Relaxed surfaces of GeTe (R3m)

Miller indices refer to the conventional cell with roughly a = 4.0 Å, c = 24.3 Å. A slab's termination, or an adsorbate's site, needn't be the most stable one. Unless it was free, the lattice is the bulk crystal's, which may come from another functional.

A (0001) slab (4 Ge and 4 Te atoms), relaxed in r2SCAN+rVV10 with the first 4 atoms held:
8
Lattice="3.9573 0 0 -1.9787 3.4271 0 0 0 28.4347" pbc="T T F"
Ge 0 2.285 10.976
Te 1.979 1.142 12.507
Te 0 2.285 15.928
Ge 0 0 17.443
Te 0 0 7.122
Ge 1.979 1.142 8.634
Ge 1.979 1.142 19.775
Te 0 0 21.304
